Relaxed point defects in GeSi2Te4SeS (I212121)

Each is one defect in a periodic cell, named by the atoms that it adds and removes. Nearby atoms may have rearranged, and its site needn't be the most stable one. Unless it was free, the lattice is the bulk crystal's, which may come from another functional.

Ge in place of one Se atom (Ge9S8Se7Si16Te32, charge -2), relaxed in r2SCAN+rVV10:
72
Lattice="0 12.0084 0 11.8277 6.0042 0 2.9569 -3.0021 -15.1691" pbc="T T T"
S 4.429 0.364 -15.065
S 10.38 12.36 -15.114
S 7.365 2.795 -15.038
Si 2.927 1.558 -14.073
Si 8.875 1.56 -14.095
Si 2.956 7.538 -14.147
Si 8.87 7.504 -14.144
Te 4.468 3.125 -12.857
Te 7.294 6.034 -12.876
Te 10.475 8.987 -12.917
Te 7.361 0.011 -12.847
Te 10.423 3.048 -12.803
Te 13.201 6.034 -12.84
Te 4.49 9.01 -12.837
Te 13.222 12.075 -12.835
Ge 8.921 10.467 -11.489
Ge 2.949 -1.454 -11.434
Ge 2.946 4.599 -11.373
Ge 8.839 4.564 -11.421
Te 4.516 0.123 -10.168
Te 7.402 8.932 -10.096
Te 10.448 12.04 -10.099
Te 13.228 14.99 -10.056
Te 7.381 2.968 -10.012
Te 10.309 6.126 -9.979
Te 13.34 8.96 -9.982
Te 4.483 6.088 -9.889
Si 5.97 10.536 -8.797
Si 11.781 4.534 -8.721
Si 11.837 10.499 -8.696
Si 5.918 4.454 -8.606
Se 7.472 12.075 -7.906
Se 13.143 6.034 -7.617
Se 10.474 9.023 -7.568
Ge 4.363 9.232 -7.577
Se 13.172 12.03 -7.581
Se 10.46 15.011 -7.567
Se 4.613 2.854 -7.532
Se 7.223 5.959 -7.453
Si 5.961 1.145 -6.584
Si 5.822 7.584 -6.447
Si 11.856 7.551 -6.397
Si 11.82 13.512 -6.428
Te 4.444 11.302 -5.739
Te 10.397 5.92 -5.165
Te 7.147 2.825 -5.104
Te 1.464 3.052 -5.063
Te 4.472 5.924 -5.074
Te 7.393 9.044 -5.109
Te 1.405 9.064 -5.071
Te 10.372 11.918 -5.146
Ge 3.294 1.408 -3.921
Ge 2.942 7.469 -3.694
Ge 8.91 7.486 -3.743
Ge 8.871 13.483 -3.727
Te 1.513 0.129 -2.36
Te 7.316 5.954 -2.385
Te 4.492 8.991 -2.292
Te 10.451 8.973 -2.271
Te 7.315 12.006 -2.302
Te 10.419 15.019 -2.33
Te 4.482 3.106 -2.198
Te 1.372 6.056 -2.218
Si 8.873 4.522 -1.059
Si 8.855 10.463 -1.062
Si 2.931 10.562 -1.104
Si 2.963 4.565 -0.963
S 10.354 5.739 -0.032
S 1.48 9.348 -0.015
S 7.374 9.267 -0.011
S 4.454 11.715 -0.021
S 10.309 11.709 -0.011

Ge in place of one Se atom (Ge9S8Se7Si16Te32, charge -1, atomic moments summing to 0.6 μB), relaxed in r2SCAN+rVV10:
72
Lattice="0 12.0084 0 11.8277 6.0042 0 2.9569 -3.0021 -15.1691" pbc="T T T"
S 4.439 6.307 -15.157
S 10.377 12.32 -15.153
S 4.425 0.296 -15.104
S 7.387 2.707 -15.136
Si 2.937 1.516 -14.1
Si 8.892 1.514 -14.112
Si 2.958 7.516 -14.124
Si 8.872 7.509 -14.141
Te 4.485 3.084 -12.895
Te 7.315 6.037 -12.853
Te 13.209 6 -12.863
Te 4.51 9.005 -12.851
Te 10.441 8.991 -12.872
Te 13.216 12.04 -12.852
Te 7.343 0.015 -12.848
Te 10.436 3.037 -12.849
Ge 2.981 -1.451 -11.444
Ge 8.875 4.547 -11.439
Ge 2.95 4.558 -11.418
Ge 8.867 10.468 -11.446
Te 4.522 0.174 -10.195
Te 10.416 12.043 -10.077
Te 7.408 2.981 -10.013
Te 4.483 6.092 -9.984
Te 10.385 6.079 -9.997
Te 13.34 8.943 -10.005
Te 7.346 8.975 -9.992
Te 13.351 14.96 -10.006
Si 5.928 4.507 -8.671
Si 11.842 4.489 -8.714
Si 11.844 10.493 -8.726
Si 5.902 10.612 -8.738
Se 7.408 12.132 -7.815
Se 4.602 2.952 -7.566
Se 13.187 6.005 -7.592
Se 10.493 9.007 -7.583
Se 13.187 12.003 -7.585
Se 10.495 14.993 -7.578
Se 7.198 6.039 -7.523
Ge 4.266 9.409 -7.389
Si 5.984 1.368 -6.544
Si 5.764 7.61 -6.467
Si 11.845 7.507 -6.435
Si 11.825 13.48 -6.434
Te 4.524 11.607 -5.449
Te 10.378 5.917 -5.173
Te 7.383 9.045 -5.155
Te 10.34 11.909 -5.17
Te 1.5 3.022 -5.131
Te 7.282 2.984 -5.115
Te 4.476 5.92 -5.076
Te 1.384 9.025 -5.044
Ge 3.082 1.385 -3.816
Ge 8.877 7.489 -3.76
Ge 2.94 7.442 -3.688
Ge 8.882 13.497 -3.733
Te 4.501 2.995 -2.263
Te 7.321 5.972 -2.35
Te 4.489 8.988 -2.307
Te 10.429 8.975 -2.309
Te 1.421 12.033 -2.329
Te 7.316 12.019 -2.31
Te 10.439 15.005 -2.322
Te 1.38 5.995 -2.243
Si 8.882 4.504 -1.064
Si 2.937 10.513 -1.067
Si 8.859 10.479 -1.073
Si 2.953 4.478 -1.011
S 10.362 5.713 -0.023
S 7.376 9.286 -0.022
S 4.437 11.709 -0.023
S 10.321 11.694 -0.008

Ge in place of one Te atom (Ge9S8Se8Si16Te31, charge -2), loosely relaxed in r2SCAN+rVV10:
72
Lattice="0 12.0084 0 11.8277 6.0042 0 2.9569 -3.0021 -15.1691" pbc="T T T"
S 13.345 2.647 -15.153
S 4.467 6.294 -15.096
S 7.384 8.717 -15.144
S 10.402 12.275 -15.146
Si 2.892 1.515 -14.065
Si 8.915 1.475 -14.114
Si 8.858 7.517 -14.085
Si 2.977 7.487 -14.029
Te 13.056 5.856 -13.166
Te 7.365 -0.031 -12.882
Te 10.444 2.999 -12.829
Te 7.311 5.976 -12.848
Te 10.409 8.981 -12.781
Te 4.49 9.066 -12.799
Te 13.316 11.931 -12.787
Ge 4.552 2.653 -12.716
Ge 2.94 -1.185 -11.596
Ge 3.101 4.279 -11.511
Ge 8.872 4.497 -11.409
Ge 8.808 10.458 -11.355
Te 4.431 0.756 -10.728
Te 7.417 2.902 -9.978
Te 4.426 5.995 -10.035
Te 10.357 6.099 -10.004
Te 13.249 8.956 -10.002
Te 10.317 12.103 -10.021
Te 13.507 15.173 -10.009
Te 7.29 8.995 -9.896
Si 11.811 10.541 -8.758
Si 5.514 10.605 -8.836
Si 5.906 4.486 -8.725
Si 11.879 4.564 -8.736
Se 4.558 3.01 -7.555
Se 13.205 6.06 -7.571
Se 10.474 9.051 -7.556
Se 7.127 11.941 -7.627
Se 13.199 12.036 -7.639
Se 10.549 15.04 -7.618
Se 7.278 5.914 -7.541
Se 4.556 8.808 -7.498
Si 5.921 1.479 -6.479
Si 11.866 13.511 -6.476
Si 5.904 7.389 -6.394
Si 11.846 7.561 -6.448
Te 7.379 3.059 -5.164
Te 7.362 9.015 -5.154
Te 4.454 11.933 -5.157
Te 10.373 11.947 -5.204
Te 1.476 3.086 -5.101
Te 10.418 5.964 -5.144
Te 1.479 9.048 -5.132
Te 4.496 5.834 -4.999
Ge 8.89 13.512 -3.768
Ge 2.962 1.467 -3.714
Ge 2.982 7.479 -3.708
Ge 8.88 7.502 -3.727
Te 7.306 12.03 -2.37
Te 4.502 2.949 -2.261
Te 1.42 6.025 -2.251
Te 7.363 5.976 -2.285
Te 4.518 9.015 -2.3
Te 10.415 9.024 -2.325
Te 1.391 11.985 -2.291
Te 10.461 14.986 -2.336
Si 8.858 10.555 -1.081
Si 2.941 4.46 -1.003
Si 8.918 4.458 -1.034
Si 2.957 10.5 -1.012
S 7.351 9.354 -0.052
S 1.419 3.289 -0.029
S 4.472 5.664 -0.012
S 10.328 11.744 -0.05

Ge in place of one Te atom (Ge9S8Se8Si16Te31, charge -1, atomic moments summing to 0.4 μB), relaxed in r2SCAN+rVV10:
72
Lattice="0 12.0084 0 11.8277 6.0042 0 2.9569 -3.0021 -15.1691" pbc="T T T"
S 7.376 2.699 -15.161
S 13.313 2.682 -15.162
S 4.445 6.287 -15.152
S 7.389 8.703 -15.165
S 13.299 8.709 -15.156
S 10.347 12.306 -15.166
Si 8.867 1.506 -14.117
Si 2.949 7.475 -14.09
Si 8.859 7.492 -14.107
Si 3.006 1.564 -14.034
Te 13.189 5.938 -12.982
Te 7.317 -0.008 -12.867
Te 4.497 9.012 -12.853
Te 10.421 3.006 -12.847
Te 7.3 5.984 -12.847
Te 10.42 8.978 -12.831
Te 13.306 11.939 -12.814
Ge 4.646 2.663 -12.617
Ge 3.129 4.313 -11.558
Ge 2.934 -1.434 -11.5
Ge 8.867 4.504 -11.418
Ge 8.866 10.506 -11.433
Te 4.48 0.181 -10.172
Te 13.276 8.955 -10.057
Te 7.399 2.945 -9.97
Te 4.396 6.038 -10.036
Te 10.372 6.09 -10.028
Te 7.325 8.969 -10.03
Te 10.346 12.092 -10.022
Te 13.338 14.979 -10.031
Si 11.831 10.507 -8.763
Si 5.847 10.564 -8.773
Si 5.894 4.539 -8.744
Si 11.844 4.517 -8.746
Se 4.564 3.023 -7.591
Se 7.25 6.009 -7.569
Se 13.173 6.011 -7.583
Se 4.555 9.022 -7.603
Se 10.49 9.029 -7.57
Se 7.227 12.02 -7.61
Se 13.168 12.014 -7.607
Se 10.504 15.022 -7.6
Si 5.898 1.516 -6.459
Si 5.896 7.522 -6.459
Si 11.836 13.512 -6.456
Si 11.834 7.523 -6.446
Te 7.375 3.076 -5.168
Te 10.376 5.947 -5.153
Te 7.365 9.08 -5.159
Te 4.455 11.949 -5.15
Te 10.369 11.94 -5.168
Te 1.466 3.08 -5.134
Te 4.457 5.942 -5.144
Te 1.457 9.077 -5.145
Ge 8.868 13.509 -3.75
Ge 2.959 1.499 -3.722
Ge 2.947 7.502 -3.727
Ge 8.869 7.516 -3.741
Te 4.504 3.016 -2.315
Te 1.403 6.023 -2.281
Te 7.326 6.005 -2.311
Te 4.511 9.003 -2.317
Te 10.411 9.014 -2.314
Te 1.406 12.009 -2.297
Te 7.312 12.026 -2.319
Te 10.416 15.006 -2.327
Si 2.931 4.481 -1.021
Si 8.874 4.494 -1.039
Si 2.957 10.495 -1.038
Si 8.873 10.53 -1.038
S 1.434 3.289 -0.043
S 7.377 9.311 -0.016

Ge in place of one Si atom (Ge9S8Se8Si15Te32, charge -2), relaxed in r2SCAN+rVV10:
72
Lattice="0 12.0084 0 11.8277 6.0042 0 2.9569 -3.0021 -15.1691" pbc="T T T"
S 7.393 2.707 -15.163
S 7.391 8.719 -15.154
S 13.305 8.715 -15.165
Si 2.955 1.498 -14.137
Si 8.879 1.493 -14.144
Si 2.953 7.505 -14.129
Si 8.877 7.506 -14.135
Te 7.339 -0.023 -12.883
Te 4.492 3.005 -12.865
Te 10.42 2.996 -12.867
Te 13.242 5.988 -12.87
Te 13.239 12.003 -12.855
Te 7.341 6.005 -12.848
Te 4.498 8.985 -12.83
Te 10.422 8.995 -12.844
Ge 2.965 -1.49 -11.41
Ge 2.963 4.507 -11.413
Ge 8.876 4.482 -11.415
Ge 8.874 10.498 -11.413
Te 7.365 2.859 -10.073
Te 4.447 0.135 -10.04
Te 4.477 6.061 -9.993
Te 10.37 6.081 -10.012
Te 7.34 8.948 -10.011
Te 13.274 8.926 -10.027
Te 10.361 12.1 -10.01
Te 13.281 14.935 -10.021
Si 5.948 4.454 -8.74
Si 11.834 4.508 -8.719
Si 11.827 10.514 -8.728
Si 5.89 10.551 -8.734
Se 7.307 5.944 -7.672
Se 4.544 9.046 -7.664
Se 4.578 2.956 -7.615
Se 13.179 6.033 -7.607
Se 10.488 8.98 -7.614
Se 7.265 12.044 -7.611
Se 13.176 12.034 -7.612
Se 10.49 14.986 -7.609
Si 5.922 1.494 -6.415
Ge 5.946 7.511 -6.359
Si 11.832 7.503 -6.418
Si 11.834 13.509 -6.417
Te 10.409 5.88 -5.157
Te 10.402 11.868 -5.18
Te 1.403 3.139 -5.136
Te 7.3 3.138 -5.107
Te 4.461 5.758 -5.111
Te 1.395 9.129 -5.112
Te 4.509 11.863 -5.146
Te 7.321 9.285 -4.991
Ge 2.97 1.508 -3.796
Ge 2.997 7.486 -3.803
Ge 8.861 7.545 -3.798
Ge 8.879 13.51 -3.798
Te 1.413 0.037 -2.3
Te 4.503 2.987 -2.283
Te 7.336 6.032 -2.295
Te 1.419 6.057 -2.289
Te 4.499 9.002 -2.277
Te 10.428 8.977 -2.279
Te 7.335 12.053 -2.279
Te 10.423 14.995 -2.308
Si 2.952 4.512 -1.068
Si 8.871 4.498 -1.075
Si 2.954 10.518 -1.059
Si 8.881 10.505 -1.069
S 1.485 3.299 -0.009
S 10.348 5.705 -0.001
S 1.479 9.31 -0.005
S 7.399 9.303 -0.015
S 7.402 15.295 -0.016

Ge in place of one Si atom (Ge9S8Se8Si15Te32, charge -1, atomic moments summing to 0.5 μB), relaxed in r2SCAN+rVV10:
72
Lattice="0 12.0084 0 11.8277 6.0042 0 2.9569 -3.0021 -15.1691" pbc="T T T"
S 4.44 0.3 -15.166
S 7.398 8.717 -15.166
S 13.31 8.713 -15.164
Si 2.957 1.502 -14.115
Si 8.877 1.496 -14.13
Si 2.955 7.506 -14.115
Si 8.876 7.509 -14.124
Te 7.325 -0.019 -12.885
Te 4.507 3.005 -12.854
Te 10.429 2.999 -12.866
Te 7.328 6.004 -12.858
Te 13.227 5.993 -12.87
Te 13.226 12.005 -12.86
Te 4.507 8.993 -12.834
Te 10.429 8.998 -12.844
Ge 2.961 -1.486 -11.421
Ge 2.959 4.512 -11.422
Ge 8.874 4.489 -11.425
Ge 8.87 10.505 -11.423
Te 7.383 2.865 -10.06
Te 4.442 0.137 -10.042
Te 4.469 6.07 -9.999
Te 10.368 6.084 -10.017
Te 7.359 8.94 -10.01
Te 13.289 8.93 -10.019
Te 10.359 12.098 -10.013
Te 13.294 14.939 -10.014
Si 5.943 4.462 -8.761
Si 5.891 10.545 -8.759
Si 11.828 4.506 -8.733
Si 11.824 10.512 -8.74
Se 7.295 5.939 -7.657
Se 4.545 9.064 -7.652
Se 4.586 2.989 -7.594
Se 13.166 6.013 -7.589
Se 10.486 9.006 -7.592
Se 7.251 12.019 -7.596
Se 13.171 12.012 -7.597
Se 10.493 15.008 -7.585
Si 5.92 1.497 -6.429
Ge 5.925 7.502 -6.387
Si 11.826 7.507 -6.432
Si 11.837 13.509 -6.432
Te 10.359 5.923 -5.164
Te 4.462 11.911 -5.157
Te 10.364 11.915 -5.179
Te 1.452 3.094 -5.148
Te 7.356 3.097 -5.131
Te 4.409 5.81 -5.114
Te 1.453 9.088 -5.134
Te 7.39 9.2 -5.047
Ge 2.965 1.502 -3.755
Ge 2.976 7.485 -3.754
Ge 8.877 13.509 -3.761
Ge 8.875 7.532 -3.746
Te 4.505 2.997 -2.303
Te 1.407 6.036 -2.289
Te 7.335 6.015 -2.31
Te 4.5 9.007 -2.301
Te 10.44 8.99 -2.286
Te 1.41 12.025 -2.312
Te 7.331 12.024 -2.306
Te 10.426 15.006 -2.322
Si 2.953 4.508 -1.053
Si 8.874 4.498 -1.06
Si 8.882 10.506 -1.055
Si 2.956 10.515 -1.048
S 4.442 5.707 -0.004
S 10.354 5.703 -0.004
S 1.477 9.31 0
S 7.396 9.306 -0.012
S 7.397 15.299 -0.014
